Relaxed structures: P21/m ZrTe3(001) on R-3c Al2O3(0001)

4 cells of ZrTe3(001) on 5 of Al2O3(0001), with [010] along [10-10]; the film is strained by +3.5% and +0.3% in the plane and −1.0% along its normal. The learned potential PET-MAD placed the film on the substrate, for up to three pairs of terminations. DFT then relaxed up to 6 Å on each side of the interface, with the rest of the substrate held and the rest of the film rigid, and the same atoms of each slab alone.

The interface (80 Al, 120 O, 48 Te and 16 Zr atoms), relaxed in r2SCAN+rVV10:
264
Lattice="0 8.2256 0 -11.8726 -4.1128 0 0 0 50.4" pbc="T T F"
Al -7.123 -1.37 7.623
Al -9.498 2.742 7.623
Al -4.748 2.742 7.623
Al 0.001 2.742 7.623
Al -2.374 6.855 7.623
O -11.069 -2.845 7.816
O -8.802 -1.332 7.815
O -4.053 -1.332 7.815
O -10.998 0.062 7.815
O -6.249 0.062 7.815
O -1.5 0.062 7.815
O -8.694 1.268 7.816
O -3.945 1.268 7.816
O -11.176 2.781 7.815
O -6.427 2.781 7.815
O -1.678 2.781 7.815
O -8.623 4.175 7.815
O -3.874 4.175 7.815
O -6.32 5.381 7.816
O -1.571 5.381 7.816
Al -9.498 -2.743 8.698
Al -7.123 1.37 8.698
Al -2.374 1.37 8.698
Al -4.749 5.483 8.698
Al 0 5.483 8.698
Al -9.498 0 8.961
Al -4.749 0 8.961
Al 0 0 8.961
Al -7.123 4.112 8.961
Al -2.374 4.112 8.961
O -8.02 -2.742 9.963
O -10.239 -1.463 9.962
O -5.489 -1.463 9.962
O -7.861 0.089 9.962
O -3.112 0.089 9.962
O -10.395 1.371 9.963
O -5.646 1.371 9.963
O -0.896 1.371 9.963
O -7.864 2.649 9.962
O -3.115 2.649 9.962
O -10.235 4.202 9.962
O -5.486 4.202 9.962
O -0.737 4.202 9.962
O -3.271 5.484 9.963
O -0.74 6.762 9.962
Al -7.123 -1.372 10.837
Al -9.498 2.741 10.837
Al -4.749 2.741 10.837
Al 0 2.741 10.837
Al -2.374 6.854 10.837
Al -9.498 -2.742 11.294
Al -7.124 1.371 11.294
Al -2.375 1.371 11.294
Al -4.749 5.484 11.294
Al 0 5.484 11.294
O -11.145 -2.631 12.139
O -8.578 -1.371 12.139
O -11.145 -0.111 12.139
O -6.396 -0.111 12.139
O -1.647 -0.111 12.139
O -8.771 1.482 12.139
O -4.022 1.482 12.139
O -10.953 2.742 12.139
O -6.203 2.742 12.139
O -1.454 2.742 12.139
O -8.771 4.001 12.139
O -4.022 4.001 12.139
O -6.396 5.595 12.139
O -1.647 5.595 12.139
O -3.829 6.855 12.139
Al -9.498 0 12.977
Al -4.749 0 12.977
Al 0 0 12.977
Al -7.124 4.113 12.977
Al -2.374 4.113 12.977
Al -7.124 -1.371 13.46
Al -9.498 2.742 13.46
Al -4.749 2.742 13.46
Al 0 2.742 13.46
Al -2.374 6.855 13.46
O -10.225 -1.259 14.298
O -5.476 -1.259 14.298
O -8.044 0 14.298
O -3.295 0 14.298
O -10.225 1.26 14.298
O -5.476 1.26 14.298
O -0.727 1.259 14.298
O -7.851 2.853 14.298
O -3.102 2.853 14.298
O -10.418 4.113 14.298
O -5.669 4.113 14.298
O -0.92 4.113 14.298
O -7.851 5.372 14.298
O -3.102 5.372 14.298
O -0.727 6.966 14.298
Al -9.498 -2.742 15.136
Al -7.124 1.371 15.136
Al -2.374 1.371 15.136
Al -4.749 5.484 15.136
Al 0 5.484 15.136
Al -9.498 0 15.619
Al -4.749 0 15.619
Al 0 0 15.619
Al -7.124 4.113 15.619
Al -2.374 4.113 15.619
O -10.953 -2.742 16.457
O -8.771 -1.482 16.457
O -11.145 0.111 16.457
O -6.396 0.111 16.457
O -1.647 0.111 16.457
O -8.578 1.371 16.457
O -3.829 1.371 16.457
O -11.145 2.631 16.457
O -6.396 2.63 16.457
O -1.647 2.631 16.457
O -8.771 4.224 16.457
O -4.022 4.224 16.457
O -6.203 5.484 16.457
O -1.454 5.484 16.457
O -4.022 6.743 16.457
Al -7.124 -1.371 17.295
Al -9.498 2.742 17.295
Al -4.749 2.742 17.295
Al 0 2.742 17.295
Al -2.374 6.855 17.295
Al -9.498 -2.742 17.777
Al -7.124 1.371 17.777
Al -2.374 1.371 17.777
Al -4.749 5.484 17.777
Al 0 5.484 17.777
O -7.851 -2.631 18.616
O -10.418 -1.371 18.616
O -5.669 -1.371 18.616
O -7.851 -0.111 18.616
O -3.102 -0.111 18.616
O -10.225 1.482 18.616
O -5.476 1.482 18.616
O -0.727 1.482 18.616
O -8.044 2.742 18.616
O -3.295 2.742 18.616
O -10.225 4.001 18.616
O -5.476 4.001 18.616
O -0.727 4.001 18.616
O -3.102 5.595 18.616
O -0.92 6.855 18.616
Al -9.475 -0.001 19.464
Al -4.75 0.001 19.465
Al -7.122 4.114 19.462
Al -2.385 4.13 19.468
Al -0.012 8.208 19.463
Al -7.114 -1.374 19.933
Al -9.493 2.746 19.93
Al -4.75 2.738 19.935
Al 0 2.743 19.851
Al -2.384 6.858 19.931
O -11.147 -2.776 20.836
O -8.757 -1.271 20.78
O -4.019 -1.281 20.797
O -11.017 -0.036 20.832
O -6.219 0.008 20.792
O -1.474 0.002 20.782
O -8.769 1.266 20.784
O -4.003 1.269 20.791
O -6.393 2.831 20.793
O -1.578 2.819 20.835
O -11.143 2.85 20.779
O -8.596 4.122 20.787
O -3.831 4.113 20.79
O -6.374 5.382 20.79
O -1.643 5.389 20.782
Al -9.464 -2.738 21.81
Al -2.388 1.348 21.817
Al -7.118 1.371 21.798
Al -4.753 5.485 21.805
Al -0.015 5.502 21.806
Al -9.475 0.006 22.07
Al -4.756 -0.002 22.065
Al -7.115 4.11 22.058
Al -2.385 4.13 22.078
Al -0.004 8.222 22.069
Al -0.002 2.745 22.582
O -10.19 -1.408 22.923
O -5.461 -1.41 22.944
O -7.917 0.101 22.943
O -10.366 1.32 22.914
O -0.875 1.309 22.931
O -7.837 2.705 22.935
O -3.084 2.702 22.915
O -10.295 4.214 22.921
O -5.55 4.202 22.949
O -0.804 4.221 22.93
O -7.98 5.421 22.943
O -0.704 6.819 22.928
O -3.188 0.089 22.962
O -5.619 1.313 22.952
O -3.249 5.432 22.963
Al -9.51 2.747 23.236
Al -2.37 6.856 23.248
Al -7.128 -1.37 23.268
Al -4.744 2.738 23.26
Te -7.424 -1.364 26.111
Te -10.186 2.733 26.096
Te -4.269 2.732 26.102
Te -1.523 2.747 26.125
Te -1.503 6.864 26.119
Te -10.178 -1.378 26.161
Te -4.263 -1.381 26.214
Te -7.425 2.749 26.236
Zr -8.817 0.681 27.828
Zr -2.871 0.691 27.82
Zr -8.819 4.803 27.829
Zr -2.868 4.793 27.82
Te -11.78 -3.42 28.933
Te -11.783 0.681 28.933
Te -5.843 0.686 28.944
Te -5.844 4.799 28.942
Te -8.789 -1.371 29.984
Te -8.83 2.745 29.978
Te -2.883 2.744 29.98
Te -2.85 6.854 29.972
Zr -11.775 -1.37 31.094
Zr -5.839 -1.37 31.094
Zr -11.775 2.743 31.094
Zr -5.839 2.743 31.094
Te -10.374 -3.424 32.736
Te -10.374 0.689 32.736
Te -4.438 0.689 32.736
Te -4.438 4.802 32.736
Te -7.196 0.682 32.81
Te -1.26 0.682 32.81
Te -7.196 4.795 32.81
Te -1.26 4.795 32.81
Te -8.836 -1.39 36.09
Te -8.836 2.723 36.09
Te -2.899 2.723 36.09
Te -2.899 6.836 36.09
Te -11.582 -1.351 36.188
Te -5.646 -1.351 36.188
Te -11.582 2.762 36.188
Te -5.646 2.762 36.188
Zr -10.182 -3.418 37.821
Zr -10.182 0.695 37.821
Zr -4.245 0.695 37.821
Zr -4.245 4.808 37.821
Te -7.221 0.683 38.942
Te -1.285 0.683 38.942
Te -7.221 4.795 38.942
Te -1.285 4.795 38.942
Te -10.178 -1.364 39.979
Te -4.242 -1.364 39.979
Te -10.178 2.749 39.979
Te -4.242 2.749 39.979
Zr -7.219 -1.371 41.105
Zr -7.219 2.742 41.105
Zr -1.282 2.742 41.105
Zr -1.282 6.855 41.105
Te -11.761 -3.421 42.748
Te -11.761 0.692 42.748
Te -5.825 0.692 42.748
Te -5.825 4.804 42.748
Te -8.581 0.679 42.79
Te -2.644 0.679 42.79
Te -8.581 4.792 42.79
Te -2.644 4.792 42.79

The strained slab of P21/m ZrTe3(001) alone (48 Te and 16 Zr atoms), relaxed in r2SCAN+rVV10:
64
Lattice="0 8.2256 0 -11.8726 -4.1128 0 0 0 30.24" pbc="T T F"
Te -10.111 -1.348 6.791
Te -7.385 -1.336 6.779
Te -4.175 -1.348 6.792
Te -10.111 2.765 6.792
Te -7.385 2.777 6.779
Te -4.174 2.765 6.792
Te -1.448 2.777 6.778
Te -1.448 6.89 6.779
Zr -8.743 0.714 8.489
Zr -2.806 0.715 8.49
Zr -8.743 4.827 8.49
Zr -2.806 4.827 8.49
Te -11.715 -3.398 9.594
Te -11.715 0.715 9.594
Te -5.779 0.714 9.594
Te -5.779 4.827 9.594
Te -8.741 -1.341 10.636
Te -8.741 2.771 10.636
Te -2.804 2.771 10.637
Te -2.804 6.884 10.636
Zr -11.713 -1.342 11.751
Zr -5.777 -1.342 11.751
Zr -11.713 2.77 11.751
Zr -5.777 2.77 11.751
Te -10.312 -3.397 13.393
Te -10.312 0.716 13.393
Te -4.376 0.716 13.393
Te -4.376 4.829 13.393
Te -7.134 0.709 13.467
Te -1.198 0.709 13.467
Te -7.134 4.822 13.467
Te -1.198 4.822 13.467
Te -8.774 -1.362 16.747
Te -8.774 2.751 16.747
Te -2.837 2.751 16.747
Te -2.837 6.863 16.747
Te -11.52 -1.323 16.845
Te -5.584 -1.323 16.845
Te -11.52 2.79 16.845
Te -5.584 2.79 16.845
Zr -10.12 -3.39 18.479
Zr -10.12 0.722 18.479
Zr -4.183 0.723 18.479
Zr -4.183 4.835 18.479
Te -7.159 0.71 19.599
Te -1.223 0.71 19.599
Te -7.159 4.823 19.599
Te -1.223 4.823 19.599
Te -10.116 -1.337 20.637
Te -4.18 -1.337 20.637
Te -10.116 2.776 20.637
Te -4.18 2.776 20.637
Zr -7.157 -1.344 21.762
Zr -7.157 2.769 21.762
Zr -1.22 2.769 21.762
Zr -1.22 6.882 21.762
Te -11.699 -3.394 23.405
Te -11.699 0.719 23.405
Te -8.519 0.706 23.448
Te -5.763 0.719 23.405
Te -2.583 0.706 23.448
Te -8.519 4.819 23.448
Te -5.763 4.832 23.405
Te -2.583 4.819 23.448
